Relaxed surfaces of VTi3O6 (R3)

Miller indices refer to the conventional cell with roughly a = 5.1 Å, c = 13.9 Å. A slab's termination, or an adsorbate's site, needn't be the most stable one. Unless it was free, the lattice is the bulk crystal's, which may come from another functional.

A (01-12) slab (18 O, 9 Ti and 3 V atoms, net moment 3 μB), relaxed in r2SCAN with the first 10 atoms held:
30
Lattice="5.0637 0 0 0 5.4841 0 0 0 24.4653" pbc="T T F"
O 3.334 1.329 11.06
O 4.243 4.07 11.121
Ti 0 2.218 11.521
Ti 2.532 4.937 11.507
O 0.937 0.598 12.221
O 1.559 3.389 12.202
V 2.532 1.725 12.938
Ti 0 4.505 12.962
O 4.326 2.631 13.405
O 3.324 5.341 13.397
O 1.713 0.756 7.417
O 0.821 3.489 7.358
Ti 0.168 1.75 7.915
Ti 2.338 4.468 7.906
O 4.092 0.199 8.376
O 3.481 2.912 8.388
Ti 2.599 1.325 9.192
V 5.053 4.032 9.184
O 0.816 2.182 9.707
O 1.772 4.958 9.707
O 0.803 4.466 14.747
O 1.695 1.721 14.791
Ti 5.027 2.614 15.274
Ti 2.559 5.343 15.301
O 4.085 1.08 15.987
O 3.468 3.74 16.045
Ti 2.343 2.129 16.557
V 0.093 4.898 16.572
O 0.859 3.108 17.036
O 1.757 0.387 17.066

A (11-20) slab (30 O, 15 Ti and 5 V atoms, net moment 5 μB), relaxed in r2SCAN with the first 16 atoms held:
50
Lattice="5.4841 0 0 0.8086 7.4205 0 0 0 26.7381" pbc="T T F"
O 2.195 3.018 11.647
O 3.667 0.682 11.657
O 6.082 5.553 11.793
O 3.389 5.534 12.414
O 0.923 0.743 12.566
O 4.968 3.027 12.649
Ti 4.556 1.143 13.387
Ti 1.358 2.584 13.387
Ti 4.937 4.839 13.387
V 1.725 6.27 13.387
O 1.329 4.392 14.189
O 5.341 6.729 14.179
O 2.936 1.843 14.324
O 0.242 1.824 14.946
O 4.07 4.453 15.098
O 2.631 6.737 15.181
O 3.41 5.539 7.444
O 0.922 0.77 7.589
O 5.015 3.037 7.646
Ti 4.755 4.807 8.304
V 1.834 6.337 8.261
Ti 1.272 2.495 8.412
Ti 4.649 1.161 8.495
O 5.385 6.705 9.025
O 1.355 4.384 9.064
O 2.94 1.852 9.268
O 0.246 1.855 9.959
O 4.049 4.431 10.046
O 2.593 6.699 10.098
Ti 2.171 4.848 10.821
Ti 4.507 6.27 10.8
Ti 1.855 1.087 10.893
V 4.043 2.565 10.882
Ti 1.759 1.123 15.949
Ti 2.246 4.833 15.889
Ti 4.482 6.307 15.901
V 4.077 2.564 15.953
O 3.668 0.699 16.723
O 2.188 2.998 16.723
O 0.616 5.539 16.823
O 3.389 5.533 17.46
O 0.891 0.758 17.659
O 4.992 3.024 17.804
Ti 5.042 4.903 18.341
V 1.712 6.24 18.376
Ti 4.409 1.049 18.477
Ti 1.483 2.636 18.498
O 1.291 4.344 19.185
O 5.361 6.726 19.155
O 2.934 1.809 19.285

A (10-14) slab (24 O, 12 Ti and 4 V atoms, net moment 6 μB), relaxed in r2SCAN with the first 18 atoms held:
40
Lattice="5.0637 0 0 0 7.4644 0 0 0 25.553" pbc="T T F"
O 1.794 2.953 10.909
O 3.324 6.674 10.94
Ti 2.532 1.036 11.115
Ti 2.532 4.751 11.136
Ti 0 6.151 11.724
V 0 2.391 11.759
O 0.802 0.481 11.949
O 4.243 4.274 11.957
O 3.469 1.556 12.802
O 1.559 5.274 12.751
O 4.326 6.388 13.635
O 0.792 2.644 13.666
Ti 0 4.471 13.841
Ti 0 0.722 13.862
Ti 2.532 2.122 14.45
V 2.532 5.826 14.485
O 1.711 0.244 14.683
O 3.334 3.916 14.675
O 3.571 2.128 7.51
O 0.809 3.261 8.223
O 4.445 6.919 8.174
Ti 4.898 1.268 8.446
Ti 0.022 4.992 8.595
Ti 2.482 2.709 8.878
V 2.66 6.541 9.045
O 1.696 0.867 9.114
O 3.266 4.553 9.124
O 4.086 1.836 10.023
O 1.012 5.652 10.052
O 4.054 1.197 15.474
O 0.967 4.995 15.54
Ti 2.422 0.308 16.522
O 1.831 2.3 16.464
O 3.353 6.048 16.478
Ti 2.61 4.078 16.692
V 5.018 1.768 17.103
Ti 0.169 5.482 17.148
O 4.261 3.695 17.363
O 0.758 7.317 17.374
O 1.516 4.693 18.06

A (2-1-13) slab (30 O, 15 Ti and 5 V atoms, net moment 7 μB), relaxed in r2SCAN with the first 16 atoms held:
50
Lattice="5.4841 0 0 2.3378 8.4533 0 0 0 25.6504" pbc="T T F"
O 5.273 6.212 10.755
O 4.533 3.29 10.873
V 0.917 2.78 11.633
Ti 6.894 5.677 11.795
O 3.261 5.115 12.515
O 4.16 8.091 12.649
Ti 3.696 0.494 12.723
O 2.58 2.229 12.722
Ti 4.129 3.408 12.919
O 5.273 1.662 12.977
O 6.005 4.325 12.968
O 6.87 7.194 13.096
V 3.254 6.683 13.855
Ti 1.41 1.127 14.018
O 3.261 0.565 14.737
O 4.16 3.541 14.871
Ti 4.729 6.118 7.763
O 6.478 5.662 8.041
O 5.031 0.26 8.251
O 5.811 2.849 8.263
Ti 1.245 1.098 8.443
O 2.856 2.265 8.441
O 3.576 4.893 8.412
Ti 1.824 3.971 8.579
O 4.595 7.816 8.57
Ti 4.477 1.803 9.412
V 6.463 7.356 9.408
O 0.891 1.224 10.322
O 1.805 4.147 10.429
Ti 3.68 5.006 10.462
O 2.605 6.753 10.478
O 3.659 0.451 10.718
Ti 4.162 7.946 10.693
Ti 5.991 4.426 14.947
O 4.885 6.138 14.956
Ti 6.439 7.291 15.115
O 2.122 5.566 15.195
O 2.862 8.229 15.191
O 1.421 2.639 15.299
V 3.295 2.076 16.161
Ti 3.626 4.968 16.31
O 5.515 4.529 17.036
O 6.601 7.483 17.06
Ti 2.892 8.387 17.05
O 5.01 1.606 17.193
Ti 1.011 2.791 17.19
O 1.983 1.045 17.43
O 2.765 3.696 17.366
O 3.628 6.615 17.517
V 5.467 6.29 17.892

A (11-23) slab (30 O, 15 Ti and 5 V atoms, net moment 5 μB), relaxed in r2SCAN with the first 15 atoms held:
50
Lattice="5.4841 0 0 2.3378 8.4533 0 0 0 25.6162" pbc="T T F"
O 4.476 0.273 10.845
Ti 2.599 0.798 11.599
Ti 4.505 6.337 11.795
O 2.631 6.806 12.517
O 1.051 1.367 12.65
Ti 5.364 3.066 12.723
O 1.732 3.98 12.724
V 4.872 0.169 12.885
O 3.744 1.917 12.94
O 5.341 7.71 12.949
O 4.476 4.823 13.068
Ti 2.599 5.348 13.821
Ti 2.167 2.434 14.018
O 5.777 2.902 14.739
O 6.535 5.917 14.873
Ti 6.683 5.887 7.715
O 4.929 6.195 8.083
O 3.291 0.759 8.218
O 4.028 3.313 8.319
O 0.673 1.351 8.43
Ti 2.257 2.418 8.486
O 2.27 7.065 8.535
V 4.058 8.034 8.516
O 1.299 4.214 8.559
Ti 4.547 1.642 9.374
Ti 4.843 4.614 9.393
O 2.646 2.276 10.342
O 3.362 5.266 10.457
Ti 2.212 6.976 10.539
O 4.044 7.891 10.507
O 5.321 3.106 10.712
V 1.685 4.081 10.661
O 6.059 5.815 10.718
Ti 5.396 7.633 14.941
O 4.893 0.123 14.97
V 4.889 4.723 15.104
O 3.035 3.805 15.158
O 3.764 6.468 15.152
O 2.127 0.924 15.28
Ti 5.721 1.551 16.216
Ti 2.266 7.083 16.253
Ti 3.044 3.605 17.014
O 5.812 7.423 17.03
V 2.532 0.793 17.218
O 4.139 1.996 17.173
O 4.754 4.581 17.192
O 3.041 8.364 17.313
O 1.53 2.551 17.363
O 2.201 5.372 17.506
Ti 5.914 5.755 17.873

A (21-34) slab (42 O, 21 Ti and 7 V atoms, net moment 7 μB), relaxed in r2SCAN with the first 29 atoms held:
70
Lattice="5.4841 0 0 -0.8086 12.555 0 0 0 26.0571" pbc="T T F"
O 2.195 5.746 11.225
Ti 4.505 0.365 11.343
V 4.063 6.656 11.324
O 0.242 7.877 11.305
Ti 4.937 3.267 11.665
O 2.936 8.366 11.687
Ti 4.556 9.536 11.677
O 0.923 10.435 11.839
O 2.631 0.698 12.136
O 3.667 11.204 12.327
O 5.341 1.511 12.721
V 1.725 2.421 12.82
O 3.389 3.641 12.801
Ti 1.358 8.685 12.839
O 0.598 4.131 13.184
Ti 2.218 5.301 13.173
Ti 1.791 11.587 13.162
O 4.07 6.2 13.336
O -0.516 9.018 13.632
O 1.329 6.969 13.824
O 2.195 9.831 14.218
Ti 4.505 4.449 14.335
V 4.063 10.741 14.316
O 0.242 11.961 14.297
Ti 5.364 1.066 14.67
Ti 4.937 7.352 14.658
O 2.936 12.451 14.68
O 1.732 1.965 14.832
O 2.631 4.782 15.129
O 3.772 10.618 7.423
O 4.547 1.023 7.55
V 4.103 2.635 8.424
O 0.137 3.86 8.42
Ti 3.517 9.144 8.51
Ti 3.921 12.11 8.502
O 3.048 4.423 8.636
O 0.903 6.297 8.911
Ti 4.555 5.545 8.953
O 1.748 9.106 9.133
O 3.629 7.246 9.298
Ti 1.442 4.437 9.611
O 2.486 12.138 9.732
O 4.563 9.969 9.821
O 0.593 0.055 9.91
V 0.938 10.816 9.858
Ti 1.741 7.428 10.144
Ti 2.135 1.217 10.274
O 4.044 2.101 10.35
O 5.009 4.94 10.721
O 1.326 2.913 10.843
O 4.466 2.738 15.316
O -0.083 5.608 15.717
V 1.818 6.538 15.72
Ti 2.227 0.307 15.894
O 3.432 7.681 15.97
Ti 2.252 9.463 16.094
O 0.707 8.22 16.234
Ti 2.52 3.132 16.307
O 4.058 10.209 16.294
O 0.335 0.483 16.691
O 1.435 11.05 16.816
O 3.069 1.363 17.135
V 4.883 2.252 17.207
O 1.014 3.572 17.427
Ti -0.23 5.023 17.487
Ti 4.717 8.293 17.52
Ti -0.363 11.199 17.483
O 3.801 3.977 17.607
O 5.033 6.642 18.323
O -0.425 9.706 18.613

A (0001) slab (18 O, 9 Ti and 3 V atoms, net moment 3 μB), relaxed in r2SCAN with the first 12 atoms held:
30
Lattice="5.0637 0 0 -2.5319 4.3853 0 0 0 28.2096" pbc="T T F"
Ti 0 0 11.58
Ti 0 2.924 11.99
O 3.469 0.006 12.929
O 0.802 1.378 12.929
O 3.324 3.002 12.929
Ti 2.532 1.462 13.927
V 0 0 14.266
O 1.794 0.088 15.28
O 4.09 1.51 15.28
O 1.711 2.787 15.28
Ti 0 2.924 16.22
Ti 2.532 1.462 16.63
Ti 0 0 7.787
O 0.876 1.522 8.291
O -1.651 2.866 8.291
O 0.776 4.382 8.291
Ti 0 2.924 9.322
V 2.532 1.462 9.53
O -0.754 1.54 10.635
O 1.576 2.962 10.635
O -0.821 4.269 10.635
O 0.795 1.506 17.568
O -1.625 2.944 17.568
O 0.83 4.32 17.568
Ti 0 0 18.688
V 0 2.924 18.838
O -0.776 1.387 19.887
O 1.719 3.02 19.887
O -0.943 4.364 19.887
Ti 2.532 1.462 20.389
